Relaxed point defects in SiNAlC (P3m1)

Each is one defect in a periodic cell, named by the atoms that it adds and removes. Nearby atoms may have rearranged, and its site needn't be the most stable one. Unless it was free, the lattice is the bulk crystal's, which may come from another functional.

N in place of one Al atom (Al15C16N17Si16, charge +2), loosely relaxed in r2SCAN:
64
Lattice="7.7271 2.6767 -5.0218 -1.5454 8.0302 -5.0218 7.7271 2.6767 5.0218" pbc="T T T"
N 4.591 9.788 -8.277
N 7.613 10.111 -8.089
Al 6.091 8.903 -7.58
C 4.625 6.236 -5.611
C 7.741 6.191 -5.557
C 3.098 8.918 -5.642
C 6.161 8.87 -5.608
C 9.285 8.906 -5.618
C 10.805 11.583 -5.646
Si 7.795 4.396 -5.068
Si -0.016 7.225 -5.065
Si 7.728 9.715 -5.096
Si 12.355 12.486 -5.053
Si 6.19 7.085 -5.021
Si 9.293 7.121 -5.046
Si 3.095 7.154 -5.045
Si 4.629 9.793 -5.037
Si 10.823 9.806 -5.048
N 7.733 9.84 -3.307
N 1.515 4.525 -3.232
N 4.657 4.454 -3.248
N 3.103 7.146 -3.245
N 6.231 7.081 -3.219
N 9.29 7.143 -3.241
N 12.394 7.162 -3.244
N 4.677 9.797 -3.239
N 10.809 9.806 -3.247
N 13.931 9.834 -3.23
N 7.928 4.216 -3.075
Al 6.121 3.493 -2.56
Al 3.068 3.592 -2.611
Al 4.644 6.244 -2.58
Al 7.807 6.215 -2.564
Al 10.844 6.24 -2.624
Al 1.563 6.32 -2.566
Al 3.085 8.942 -2.631
Al 6.205 8.904 -2.597
Al 9.269 8.928 -2.591
Al 12.363 8.927 -2.593
Al 10.774 11.579 -2.608
N 8.886 3.345 -2.399
C 9.084 3.456 -0.982
C 1.591 0.913 -0.628
C 6.158 3.547 -0.592
C 3.1 3.583 -0.621
C 13.935 6.238 -0.572
C 4.648 6.259 -0.582
C 7.732 6.264 -0.59
C 10.799 6.268 -0.61
C 6.197 8.94 -0.56
C 9.239 8.957 -0.54
Si 7.653 4.505 -0.08
Si 10.887 4.513 -0.094
Si 3.132 1.811 -0.003
Si 4.63 4.477 -0.023
Si 12.389 7.141 -0.027
Si 6.188 7.151 -0.018
Si 9.257 7.168 -0.012
N 3.226 1.869 1.719
N 7.759 4.454 1.71
N 10.767 4.46 1.687
Al 6.198 3.559 2.405
Al 9.272 3.57 2.406
Al 7.736 6.239 2.44

N in place of one Al atom (Al15C16N17Si16, charge -2), loosely relaxed in r2SCAN:
64
Lattice="7.7271 2.6767 -5.0218 -1.5454 8.0302 -5.0218 7.7271 2.6767 5.0218" pbc="T T T"
N 4.645 9.824 -8.279
Al 6.232 9.022 -7.585
C 7.736 6.272 -5.651
C 4.652 6.237 -5.599
C 3.102 8.915 -5.648
C 6.168 8.905 -5.595
C 9.279 8.938 -5.605
C 10.841 11.595 -5.629
Si 3.101 7.138 -5.062
Si 9.274 7.136 -5.066
Si 10.831 9.823 -5.063
Si 12.384 12.503 -5.062
Si 7.728 4.484 -5.021
Si 0.023 7.135 -5.009
Si 6.193 7.133 -5.042
Si 4.629 9.808 -5.042
Si 7.697 9.769 -5.03
N 1.589 4.434 -3.253
N 7.509 4.665 -3.328
N 0.068 6.868 -3.311
N 3.125 7.13 -3.253
N 9.281 7.16 -3.255
N 10.832 9.826 -3.257
N 4.644 4.428 -3.24
N 6.185 7.184 -3.237
N 12.364 7.19 -3.245
N 4.67 9.819 -3.246
N 7.741 9.829 -3.237
N 13.892 9.836 -3.236
Al 3.112 3.544 -2.612
Al 6.31 3.558 -2.554
Al 1.585 6.236 -2.593
Al 4.67 6.223 -2.614
Al 10.823 6.228 -2.615
Al 7.736 6.278 -2.586
Al 3.082 8.931 -2.616
Al 6.184 8.94 -2.585
Al 9.297 8.931 -2.605
Al 12.377 8.945 -2.582
Al 10.829 11.609 -2.621
N 8.77 3.289 -2.018
C 9.187 3.526 -0.678
C 1.554 0.898 -0.558
C 3.085 3.579 -0.619
C 6.152 3.57 -0.557
C 4.645 6.25 -0.605
C 7.733 6.249 -0.571
C 13.916 6.241 -0.621
C 10.828 6.253 -0.61
C 6.193 8.93 -0.607
C 9.3 8.917 -0.624
Si 10.829 4.462 -0.113
Si 3.108 1.793 0.03
Si 4.616 4.469 -0.026
Si 7.667 4.464 0.003
Si 9.292 7.142 -0.029
Si 12.385 7.122 -0.017
Si 6.18 7.161 -0.013
N 3.305 1.904 1.717
N 10.795 4.429 1.723
N 7.728 4.475 1.792
Al 6.159 3.572 2.417
Al 7.731 6.29 2.41
Al 9.272 3.578 2.47

N in place of one Al atom (Al15C16N17Si16, charge -4), loosely relaxed in r2SCAN:
64
Lattice="7.7271 2.6767 -5.0218 -1.5454 8.0302 -5.0218 7.7271 2.6767 5.0218" pbc="T T T"
N 4.672 9.89 -8.272
Al 6.39 9.452 -7.439
N 7.705 10.722 -6.717
C 4.632 6.241 -5.601
C 7.734 6.272 -5.65
C 3.099 8.925 -5.646
C 10.824 11.604 -5.607
C 6.137 8.892 -5.531
C 9.325 8.882 -5.539
Si 3.078 7.149 -5.073
Si 6.176 7.13 -5.054
Si 9.288 7.115 -5.059
Si 7.734 9.811 -5.113
Si 10.834 9.813 -5.052
Si 12.389 12.51 -5.071
Si 7.726 4.481 -5.021
Si 4.623 9.815 -5.039
N -0.002 6.532 -3.581
N 4.602 4.477 -3.251
N 7.547 4.596 -3.323
N 9.272 7.124 -3.253
N 3.071 7.177 -3.255
N 13.859 9.743 -3.261
N 10.843 9.845 -3.255
N 1.596 4.459 -3.237
N 6.161 7.144 -3.248
N 12.34 7.169 -3.247
N 7.737 9.786 -3.232
N 4.633 9.85 -3.25
Al 6.165 8.926 -2.654
Al 9.297 8.916 -2.657
Al 3.081 3.576 -2.598
Al 6.198 3.648 -2.609
Al 7.726 6.233 -2.593
Al 10.801 6.21 -2.6
Al 4.61 6.265 -2.609
Al 12.375 8.945 -2.586
Al 3.045 8.964 -2.598
Al 10.875 11.626 -2.61
Al 1.43 6.464 -2.511
C 6.129 8.925 -0.701
C 9.33 8.917 -0.702
C 1.541 0.882 -0.598
C 3.095 3.561 -0.619
C 6.176 3.584 -0.59
C 4.639 6.251 -0.613
C 7.722 6.29 -0.584
C 10.825 6.256 -0.593
C 13.899 6.257 -0.625
C 9.264 3.59 -0.484
Si 7.726 9.743 -0.119
Si 3.089 1.778 0.01
Si 4.617 4.471 -0.031
Si 7.719 4.501 -0.029
Si 10.826 4.474 -0.039
Si 12.361 7.139 -0.036
Si 6.176 7.184 0.011
Si 9.278 7.178 -0.004
N 3.253 1.894 1.706
N 7.735 4.487 1.781
N 10.84 4.46 1.776
Al 6.17 3.603 2.41
Al 9.279 3.555 2.413
Al 7.717 6.335 2.39

N in place of one Al atom (Al15C16N17Si16, charge +1, atomic moments summing to 0.7 μB), loosely relaxed in r2SCAN:
64
Lattice="7.7271 2.6767 -5.0218 -1.5454 8.0302 -5.0218 7.7271 2.6767 5.0218" pbc="T T T"
N 4.594 9.791 -8.274
N 7.614 10.081 -8.104
Al 6.104 8.916 -7.576
C 4.631 6.237 -5.606
C 7.739 6.197 -5.558
C 3.098 8.916 -5.648
C 6.165 8.874 -5.601
C 9.274 8.915 -5.617
C 10.813 11.587 -5.641
Si 7.791 4.399 -5.055
Si 3.093 7.15 -5.052
Si 9.289 7.127 -5.051
Si -0.013 7.224 -5.05
Si 7.71 9.745 -5.097
Si 10.818 9.81 -5.055
Si 12.349 12.481 -5.055
Si 6.183 7.094 -5.029
Si 4.63 9.792 -5.041
N 7.731 9.837 -3.297
N 1.512 4.523 -3.234
N 4.658 4.452 -3.249
N 3.104 7.146 -3.247
N 6.231 7.079 -3.22
N 9.288 7.143 -3.242
N 12.393 7.169 -3.244
N 4.682 9.794 -3.238
N 10.808 9.806 -3.248
N 13.93 9.837 -3.23
N 7.904 4.229 -3.083
Al 6.135 3.501 -2.557
Al 3.069 3.581 -2.629
Al 4.643 6.239 -2.583
Al 7.806 6.203 -2.565
Al 10.846 6.245 -2.618
Al 1.554 6.324 -2.57
Al 3.092 8.941 -2.621
Al 6.21 8.901 -2.592
Al 9.265 8.929 -2.591
Al 12.366 8.932 -2.589
Al 10.767 11.588 -2.623
N 8.919 3.364 -2.413
C 9.153 3.498 -0.908
C 1.591 0.917 -0.617
C 6.154 3.55 -0.584
C 3.092 3.582 -0.631
C 7.73 6.248 -0.587
C 13.934 6.239 -0.569
C 4.645 6.256 -0.584
C 10.808 6.268 -0.608
C 6.201 8.941 -0.557
C 9.24 8.948 -0.54
Si 10.821 4.474 -0.153
Si 7.666 4.473 -0.075
Si 3.135 1.812 0
Si 4.625 4.468 -0.028
Si 6.188 7.147 -0.021
Si 12.374 7.136 -0.034
Si 9.26 7.154 -0.019
N 3.25 1.881 1.72
N 7.752 4.45 1.724
N 10.757 4.453 1.673
Al 6.194 3.558 2.411
Al 9.272 3.569 2.414
Al 7.733 6.236 2.44

N in place of one Al atom (Al15C16N17Si16, charge -1, atomic moments summing to 0.7 μB), loosely relaxed in r2SCAN:
64
Lattice="7.7271 2.6767 -5.0218 -1.5454 8.0302 -5.0218 7.7271 2.6767 5.0218" pbc="T T T"
N 4.653 9.829 -8.274
Al 6.224 8.97 -7.615
C 4.652 6.242 -5.611
C 7.742 6.272 -5.645
C 3.108 8.92 -5.642
C 6.181 8.912 -5.607
C 9.284 8.941 -5.617
C 10.838 11.594 -5.628
Si 3.103 7.143 -5.064
Si 6.192 7.132 -5.05
Si 9.283 7.136 -5.066
Si 10.836 9.819 -5.061
Si 12.386 12.502 -5.062
Si 7.733 4.478 -5.028
Si 0.024 7.141 -5.021
Si 7.717 9.719 -5.015
Si 4.633 9.813 -5.047
N 1.579 4.439 -3.256
N 7.537 4.626 -3.32
N 0.048 6.9 -3.313
N 3.116 7.135 -3.256
N 9.279 7.158 -3.258
N 4.666 9.82 -3.251
N 10.832 9.826 -3.258
N 4.627 4.447 -3.25
N 6.183 7.178 -3.245
N 12.365 7.175 -3.248
N 7.741 9.826 -3.245
N 13.896 9.817 -3.246
Al 3.102 3.558 -2.604
Al 6.239 3.585 -2.593
Al 1.572 6.245 -2.611
Al 4.657 6.24 -2.614
Al 10.818 6.219 -2.623
Al 7.735 6.265 -2.605
Al 3.074 8.934 -2.624
Al 6.178 8.935 -2.587
Al 9.302 8.926 -2.6
Al 12.373 8.934 -2.591
Al 10.838 11.606 -2.609
N 8.758 3.276 -1.856
C 1.556 0.899 -0.572
C 3.089 3.574 -0.616
C 6.163 3.577 -0.579
C 9.254 3.562 -0.639
C 4.648 6.249 -0.607
C 13.915 6.24 -0.617
C 7.738 6.251 -0.587
C 10.828 6.254 -0.612
C 6.193 8.928 -0.607
C 9.303 8.918 -0.622
Si 10.882 4.495 -0.071
Si 3.106 1.788 0.031
Si 4.615 4.468 -0.029
Si 7.632 4.505 0.012
Si 9.29 7.146 -0.032
Si 12.383 7.134 -0.031
Si 6.18 7.158 -0.025
N 3.259 1.879 1.729
N 10.806 4.44 1.735
N 7.731 4.469 1.78
Al 6.16 3.565 2.421
Al 7.735 6.282 2.416
Al 9.278 3.577 2.464

N in place of one Al atom (Al15C16N17Si16, charge -3, atomic moments summing to 0.6 μB), loosely relaxed in r2SCAN:
64
Lattice="7.7271 2.6767 -5.0218 -1.5454 8.0302 -5.0218 7.7271 2.6767 5.0218" pbc="T T T"
N 4.661 9.856 -8.276
Al 6.315 9.199 -7.509
N 7.353 10.785 -6.564
C 4.644 6.229 -5.609
C 7.737 6.268 -5.647
C 3.103 8.927 -5.644
C 9.314 8.908 -5.615
C 10.829 11.602 -5.623
C 6.138 8.855 -5.534
Si 3.101 7.145 -5.081
Si 9.283 7.126 -5.069
Si 7.725 9.773 -5.126
Si 10.832 9.823 -5.067
Si 12.387 12.518 -5.07
Si 7.733 4.476 -5.021
Si 6.181 7.108 -5.035
Si 4.635 9.815 -5.042
N 0.076 6.762 -3.472
N 1.597 4.435 -3.259
N 7.569 4.603 -3.327
N 3.118 7.146 -3.266
N 9.279 7.144 -3.264
N 7.739 9.808 -3.269
N 10.835 9.84 -3.267
N 4.629 4.454 -3.247
N 6.179 7.148 -3.235
N 12.351 7.186 -3.248
N 4.644 9.84 -3.248
N 13.879 9.865 -3.234
Al 3.107 3.557 -2.601
Al 6.263 3.608 -2.591
Al 4.652 6.242 -2.604
Al 7.737 6.236 -2.598
Al 10.81 6.212 -2.613
Al 1.557 6.263 -2.616
Al 3.061 8.943 -2.615
Al 6.178 8.932 -2.641
Al 9.295 8.927 -2.646
Al 12.382 8.961 -2.592
Al 10.856 11.62 -2.613
C 9.326 8.92 -0.683
C 6.16 8.951 -0.669
C 1.549 0.891 -0.612
C 3.095 3.57 -0.616
C 6.174 3.592 -0.576
C 10.821 6.242 -0.603
C 4.647 6.262 -0.601
C 7.706 6.319 -0.58
C 13.901 6.254 -0.622
C 9.196 3.665 -0.497
Si 10.829 4.461 -0.054
Si 7.749 9.784 -0.079
Si 3.09 1.779 0.014
Si 4.622 4.477 -0.03
Si 7.665 4.561 0.001
Si 12.366 7.129 -0.032
Si 6.172 7.212 -0.004
Si 9.286 7.163 -0.039
N 3.241 1.872 1.72
N 7.707 4.51 1.796
N 10.828 4.453 1.757
Al 6.159 3.592 2.419
Al 9.268 3.572 2.411
Al 7.714 6.326 2.41

N in place of one Si atom (Al16C16N17Si15, charge +1), loosely relaxed in r2SCAN:
64
Lattice="7.7271 2.6767 -5.0218 -1.5454 8.0302 -5.0218 7.7271 2.6767 5.0218" pbc="T T T"
N 4.635 9.81 -8.242
N 7.705 9.821 -8.248
Al 6.177 8.909 -7.591
C 4.607 6.267 -5.603
C 3.03 8.94 -5.601
C 6.187 8.88 -5.593
C 9.245 8.899 -5.6
C 10.832 11.646 -5.601
C 7.723 6.033 -5.539
Si 4.671 4.515 -5.013
N 7.725 4.468 -5.036
Si 6.157 7.088 -5.015
Si 9.285 7.1 -5.015
Si 3.06 7.163 -5.032
Si 4.619 9.814 -5.048
Si 7.715 9.818 -5.043
Si 10.819 9.821 -5.039
Si 12.41 12.509 -5.013
N 7.722 4.471 -3.439
N 1.527 4.467 -3.232
N 4.63 4.483 -3.222
N 10.807 4.488 -3.227
N 6.165 7.141 -3.224
N 12.382 7.139 -3.227
N 3.074 7.154 -3.223
N 9.28 7.151 -3.222
N 4.629 9.837 -3.231
N 7.714 9.842 -3.227
N 10.81 9.825 -3.236
N 13.924 9.807 -3.226
Al 3.081 3.58 -2.589
Al 6.172 3.572 -2.636
Al 9.272 3.576 -2.631
Al 1.528 6.251 -2.583
Al 4.619 6.262 -2.562
Al 7.725 6.262 -2.634
Al 10.832 6.266 -2.57
Al 3.083 8.944 -2.584
Al 6.174 8.933 -2.588
Al 9.261 8.946 -2.585
Al 12.36 8.931 -2.59
Al 10.797 11.606 -2.586
C 3.1 3.589 -0.583
C 6.2 3.569 -0.623
C 9.269 3.577 -0.617
C 7.741 6.238 -0.621
C 4.638 6.251 -0.569
C 10.861 6.272 -0.573
C 6.175 8.913 -0.582
C 9.233 8.977 -0.578
C 1.342 1.018 -0.515
C 14.092 6.364 -0.521
Si 3.04 1.839 0.004
Si 4.652 4.466 -0.022
Si 7.733 4.463 -0.048
Si 10.814 4.479 -0.022
Si 6.19 7.131 -0.022
Si 9.269 7.163 -0.027
Si 7.66 9.843 0.004
N 7.725 4.469 1.75
N 10.793 4.467 1.795
Al 6.216 3.596 2.439
Al 9.231 3.599 2.444
Al 7.727 6.211 2.441

N in place of one Si atom (Al16C16N17Si15, charge +3), loosely relaxed in r2SCAN:
64
Lattice="7.7271 2.6767 -5.0218 -1.5454 8.0302 -5.0218 7.7271 2.6767 5.0218" pbc="T T T"
N 7.708 9.825 -8.259
N 4.643 9.827 -8.233
Al 6.176 8.915 -7.598
C 4.622 6.261 -5.614
C 3.109 8.913 -5.619
C 6.186 8.904 -5.609
C 9.247 8.876 -5.608
C 10.848 11.656 -5.609
C 7.66 5.979 -5.508
Si 7.721 9.814 -5.06
Si 4.565 4.538 -4.991
Si 9.268 7.095 -4.978
Si 3.071 7.159 -5.015
Si 6.084 7.171 -4.99
Si 4.64 9.845 -5.026
Si 10.814 9.824 -5.04
Si 12.403 12.525 -4.979
N 7.331 4.697 -4.905
N 7.611 4.534 -3.481
N 7.724 9.807 -3.269
N 1.51 4.453 -3.219
N 4.608 4.485 -3.224
N 10.805 4.482 -3.236
N 9.271 7.135 -3.211
N 12.374 7.143 -3.222
N 3.073 7.154 -3.224
N 6.153 7.16 -3.224
N 10.806 9.827 -3.244
N 13.914 9.813 -3.223
N 4.633 9.859 -3.218
Al 9.262 3.581 -2.653
Al 3.064 3.564 -2.588
Al 6.13 3.567 -2.592
Al 1.534 6.242 -2.577
Al 7.708 6.301 -2.592
Al 10.828 6.263 -2.575
Al 3.095 8.944 -2.577
Al 9.271 8.935 -2.606
Al 12.349 8.937 -2.604
Al 6.179 8.958 -2.587
Al 10.81 11.603 -2.607
Al 4.611 6.267 -2.55
C 1.87 0.713 -0.703
C 3.078 3.565 -0.585
C 6.187 3.578 -0.602
C 9.261 3.581 -0.633
C 7.724 6.246 -0.602
C 4.63 6.253 -0.568
C 10.841 6.263 -0.586
C 6.185 8.945 -0.584
C 9.298 8.922 -0.596
C 14.109 6.446 -0.486
Si 3.147 1.829 0.019
Si 4.633 4.478 -0.008
Si 7.728 4.467 -0.036
Si 10.819 4.477 -0.039
Si 6.168 7.142 -0.009
Si 9.252 7.128 -0.006
Si 7.723 9.754 0.018
N 7.753 4.452 1.776
N 10.827 4.478 1.753
Al 9.305 3.556 2.345
Al 6.214 3.624 2.443
Al 7.7 6.199 2.442

N in place of one Si atom (Al16C16N17Si15, charge -1), loosely relaxed in r2SCAN:
64
Lattice="7.7271 2.6767 -5.0218 -1.5454 8.0302 -5.0218 7.7271 2.6767 5.0218" pbc="T T T"
N 7.718 9.821 -8.254
N 4.638 9.819 -8.249
Al 6.181 8.923 -7.605
C 7.722 5.991 -5.659
C 4.62 6.255 -5.601
C 3.026 8.919 -5.606
C 6.194 8.868 -5.604
C 9.255 8.872 -5.604
C 10.853 11.639 -5.603
N 7.723 4.459 -5.499
Si 4.722 4.483 -5.037
Si 6.206 7.049 -5.037
Si 9.242 7.048 -5.035
Si 3.07 7.148 -5.036
Si -0.066 7.211 -5.038
Si 4.611 9.786 -5.042
Si 7.731 9.794 -5.039
Si 10.825 9.81 -5.048
Si 12.428 12.56 -5.034
N 1.564 4.475 -3.241
N 4.648 4.462 -3.231
N 10.806 4.463 -3.231
N 3.083 7.141 -3.225
N 6.186 7.125 -3.231
N 9.267 7.131 -3.227
N 12.35 7.146 -3.237
N 4.632 9.79 -3.241
N 7.719 9.797 -3.238
N 10.811 9.818 -3.241
N 13.893 9.819 -3.236
N 7.726 4.459 -2.852
Al 3.1 3.576 -2.588
Al 6.209 3.582 -2.555
Al 9.244 3.583 -2.555
Al 1.531 6.248 -2.585
Al 4.643 6.24 -2.587
Al 7.728 6.21 -2.555
Al 10.814 6.244 -2.583
Al 3.081 8.931 -2.585
Al 6.179 8.908 -2.588
Al 9.263 8.92 -2.59
Al 12.359 8.923 -2.581
Al 10.814 11.607 -2.589
C 1.321 1.022 -0.637
C 3.087 3.568 -0.584
C 4.645 6.239 -0.583
C 10.868 6.26 -0.583
C 14.122 6.375 -0.637
C 6.181 8.922 -0.585
C 9.241 8.98 -0.585
C 6.153 3.53 -0.546
C 9.321 3.539 -0.546
C 7.746 6.287 -0.546
Si 7.736 4.454 -0.115
Si 2.995 1.802 -0.016
Si 4.631 4.446 -0.016
Si 10.836 4.466 -0.017
Si 6.191 7.147 -0.016
Si 9.283 7.174 -0.02
N 7.728 4.46 1.704
N 10.828 4.475 1.784
Al 6.203 3.577 2.371
Al 9.25 3.58 2.374
Al 7.729 6.221 2.372

N in place of one Si atom (Al16C16N17Si15, charge -3), loosely relaxed in r2SCAN:
64
Lattice="7.7271 2.6767 -5.0218 -1.5454 8.0302 -5.0218 7.7271 2.6767 5.0218" pbc="T T T"
N 4.624 9.778 -8.255
N 7.704 9.815 -8.233
Al 6.177 8.895 -7.594
C 4.608 6.211 -5.589
C 7.863 6.187 -5.583
C 6.218 8.847 -5.587
C 3.116 8.902 -5.593
C 9.274 8.922 -5.58
C 10.782 11.547 -5.575
Si 12.309 12.513 -5.058
Si 6.226 6.998 -5.026
Si 3.073 7.132 -5.025
Si 9.308 7.153 -5.008
Si -0.101 7.252 -5.02
Si 4.661 9.781 -5.046
Si 7.726 9.807 -5.018
Si 10.808 9.797 -5.021
N 1.523 4.461 -3.219
N 4.598 4.452 -3.233
N 10.855 4.479 -3.203
N 3.076 7.13 -3.213
N 6.17 7.124 -3.218
N 12.352 7.145 -3.239
N 9.289 7.175 -3.2
N 4.64 9.779 -3.246
N 7.706 9.847 -3.208
N 10.812 9.807 -3.209
N 13.919 9.783 -3.21
N 7.735 4.471 -2.982
Al 6.212 3.577 -2.672
Al 3.061 3.562 -2.556
Al 9.243 3.597 -2.603
Al 1.512 6.238 -2.566
Al 4.633 6.224 -2.58
Al 7.733 6.213 -2.601
Al 6.178 8.915 -2.575
Al 12.369 8.908 -2.566
Al 10.8 11.604 -2.577
Al 10.823 6.257 -2.546
Al 3.099 8.925 -2.543
Al 9.245 8.955 -2.548
N 0.715 2.189 -1.074
C 13.682 6.122 -0.658
C 1.578 1.034 -0.558
C 6.15 3.513 -0.633
C 9.281 3.536 -0.586
C 3.122 3.589 -0.557
C 4.636 6.241 -0.569
C 7.692 6.274 -0.585
C 10.724 6.256 -0.56
C 6.146 8.929 -0.568
C 9.211 8.983 -0.55
Si 7.692 4.438 -0.146
Si 3.142 1.807 0.009
Si 4.663 4.446 -0.016
Si 10.785 4.452 -0.014
Si 6.178 7.14 0.001
Si 12.335 7.076 -0.036
Si 9.205 7.161 -0.003
N 7.632 4.409 1.616
N 10.8 4.467 1.796
Al 6.169 3.552 2.476
Al 9.17 3.7 2.478
Al 7.781 6.099 2.476

N in place of one Si atom (Al16C16N17Si15, charge -5), loosely relaxed in r2SCAN:
64
Lattice="7.7271 2.6767 -5.0218 -1.5454 8.0302 -5.0218 7.7271 2.6767 5.0218" pbc="T T T"
N 4.627 9.791 -8.262
N 7.738 9.784 -8.262
Al 6.186 8.909 -7.59
C 7.806 6.417 -5.777
C 4.618 6.246 -5.621
C 3.136 8.907 -5.591
C 6.185 8.933 -5.585
C 9.317 8.932 -5.617
C 10.836 11.548 -5.59
Si 3.093 7.126 -5.059
Si 9.311 7.147 -5.106
Si 12.358 12.532 -5.076
Si 6.225 7.037 -4.984
Si 4.651 9.81 -5.029
Si 7.745 9.79 -5.031
Si 10.824 9.805 -5.036
N 7.24 5.648 -4.609
N 1.553 4.461 -3.253
N 4.628 4.475 -3.25
N 9.294 7.142 -3.29
N 13.882 9.817 -3.267
N 10.845 4.46 -3.24
N 3.062 7.14 -3.237
N 12.34 7.165 -3.242
N 4.633 9.825 -3.241
N 7.73 9.796 -3.228
N 10.804 9.81 -3.225
N 6.049 7.265 -3.149
Al 7.657 6.153 -2.849
Al 6.161 3.546 -2.591
Al 9.318 3.531 -2.576
Al 3.087 3.57 -2.591
Al 1.536 6.226 -2.589
Al 10.815 6.241 -2.578
Al 4.62 6.261 -2.58
Al 3.115 8.943 -2.563
Al 9.253 8.896 -2.571
Al 12.367 8.927 -2.574
Al 10.811 11.595 -2.561
Al 6.163 8.975 -2.544
N 7.747 4.368 -2.399
C 13.701 6.108 -0.716
C 1.712 0.805 -0.644
C 6.095 3.522 -0.561
C 9.39 3.499 -0.551
C 3.124 3.556 -0.594
C 4.633 6.234 -0.579
C 10.777 6.229 -0.578
C 7.709 6.313 -0.613
C 6.184 8.946 -0.565
C 9.286 8.884 -0.579
Si 7.739 4.436 -0.412
Si 3.078 1.747 -0.053
Si 12.41 7.113 -0.064
Si 6.193 7.154 -0.051
Si 7.742 9.857 -0.051
Si 4.636 4.444 -0.012
Si 10.848 4.442 -0.014
Si 9.247 7.116 -0.043
N 7.725 4.425 1.661
N 10.841 4.474 1.79
Al 6.204 3.591 2.439
Al 7.724 6.166 2.369
Al 9.232 3.599 2.472

N in place of one Si atom (Al16C16N17Si15, charge +2, atomic moments summing to 0.5 μB), loosely relaxed in r2SCAN:
64
Lattice="7.7271 2.6767 -5.0218 -1.5454 8.0302 -5.0218 7.7271 2.6767 5.0218" pbc="T T T"
N 7.712 9.821 -8.269
N 4.642 9.824 -8.233
Al 6.187 8.918 -7.603
C 4.616 6.264 -5.611
C 3.126 8.929 -5.599
C 6.202 8.906 -5.608
C 9.254 8.879 -5.609
C 10.852 11.647 -5.609
C 7.643 5.991 -5.504
Si 7.732 9.816 -5.06
Si 4.563 4.537 -4.994
Si 9.276 7.091 -4.982
Si 3.063 7.161 -5.024
Si 6.084 7.173 -4.994
Si 4.646 9.828 -5.032
Si 10.819 9.821 -5.039
Si 12.411 12.521 -4.982
N 7.307 4.71 -4.9
N 7.595 4.544 -3.476
N 7.73 9.814 -3.265
N 1.514 4.445 -3.215
N 4.603 4.485 -3.223
N 10.81 4.481 -3.247
N 9.273 7.138 -3.211
N 12.376 7.143 -3.222
N 3.076 7.153 -3.223
N 6.15 7.165 -3.223
N 10.808 9.826 -3.239
N 13.916 9.811 -3.222
N 4.64 9.859 -3.215
Al 9.263 3.581 -2.687
Al 3.062 3.556 -2.58
Al 6.127 3.565 -2.592
Al 1.532 6.242 -2.586
Al 7.708 6.305 -2.592
Al 10.829 6.253 -2.581
Al 3.092 8.945 -2.586
Al 9.27 8.938 -2.583
Al 12.35 8.936 -2.598
Al 6.184 8.963 -2.58
Al 10.809 11.603 -2.583
Al 4.61 6.267 -2.548
C 1.773 0.767 -0.686
C 3.083 3.558 -0.581
C 6.19 3.574 -0.604
C 9.263 3.581 -0.649
C 4.64 6.249 -0.563
C 7.732 6.246 -0.604
C 10.848 6.246 -0.586
C 6.193 8.944 -0.582
C 9.29 8.898 -0.577
C 14.091 6.454 -0.483
Si 3.129 1.791 -0.019
Si 4.634 4.47 -0.011
Si 7.733 4.464 -0.041
Si 10.825 4.466 -0.038
Si 6.178 7.146 -0.011
Si 9.271 7.132 -0.01
Si 7.746 9.787 -0.018
N 7.75 4.454 1.764
N 10.825 4.469 1.757
Al 6.218 3.624 2.442
Al 9.293 3.563 2.395
Al 7.703 6.195 2.442

N in place of one Si atom (Al16C16N17Si15, charge -2, atomic moments summing to 0.4 μB), loosely relaxed in r2SCAN:
64
Lattice="7.7271 2.6767 -5.0218 -1.5454 8.0302 -5.0218 7.7271 2.6767 5.0218" pbc="T T T"
N 4.635 9.818 -8.252
N 7.72 9.818 -8.257
Al 6.18 8.924 -7.609
C 7.734 6.083 -5.653
C 4.627 6.249 -5.599
C 3.048 8.926 -5.605
C 6.183 8.882 -5.61
C 9.266 8.89 -5.602
C 10.842 11.619 -5.602
N 7.738 4.454 -5.497
Si 4.72 4.455 -5.051
Si 6.227 7.066 -5.051
Si 10.822 9.81 -5.054
Si 3.073 7.146 -5.044
Si 9.223 7.068 -5.048
Si -0.046 7.212 -5.049
Si 4.616 9.798 -5.044
Si 7.728 9.79 -5.044
Si 12.398 12.567 -5.048
N 1.564 4.472 -3.239
N 4.647 4.463 -3.235
N 10.81 4.463 -3.235
N 3.081 7.142 -3.23
N 6.183 7.126 -3.236
N 9.267 7.135 -3.23
N 12.351 7.151 -3.235
N 4.634 9.791 -3.239
N 7.718 9.793 -3.239
N 10.809 9.818 -3.238
N 13.89 9.816 -3.235
N 7.727 4.46 -2.827
Al 3.104 3.578 -2.586
Al 6.21 3.583 -2.559
Al 9.246 3.583 -2.557
Al 1.532 6.247 -2.58
Al 4.643 6.24 -2.595
Al 7.728 6.213 -2.559
Al 10.814 6.244 -2.587
Al 3.081 8.931 -2.58
Al 6.179 8.904 -2.586
Al 9.261 8.917 -2.586
Al 12.357 8.924 -2.577
Al 10.816 11.609 -2.586
C 1.4 0.974 -0.639
C 3.082 3.567 -0.582
C 4.644 6.24 -0.587
C 10.852 6.263 -0.588
C 14.052 6.319 -0.631
C 6.177 8.929 -0.583
C 9.248 8.956 -0.583
C 6.149 3.541 -0.543
C 9.323 3.538 -0.544
C 7.733 6.286 -0.544
Si 7.734 4.456 -0.109
Si 3.002 1.784 -0.028
Si 4.626 4.451 -0.017
Si 10.838 4.471 -0.022
Si 6.185 7.15 -0.017
Si 9.275 7.162 -0.022
N 7.726 4.46 1.707
N 10.831 4.478 1.784
Al 6.201 3.574 2.4
Al 9.255 3.578 2.392
Al 7.731 6.223 2.4
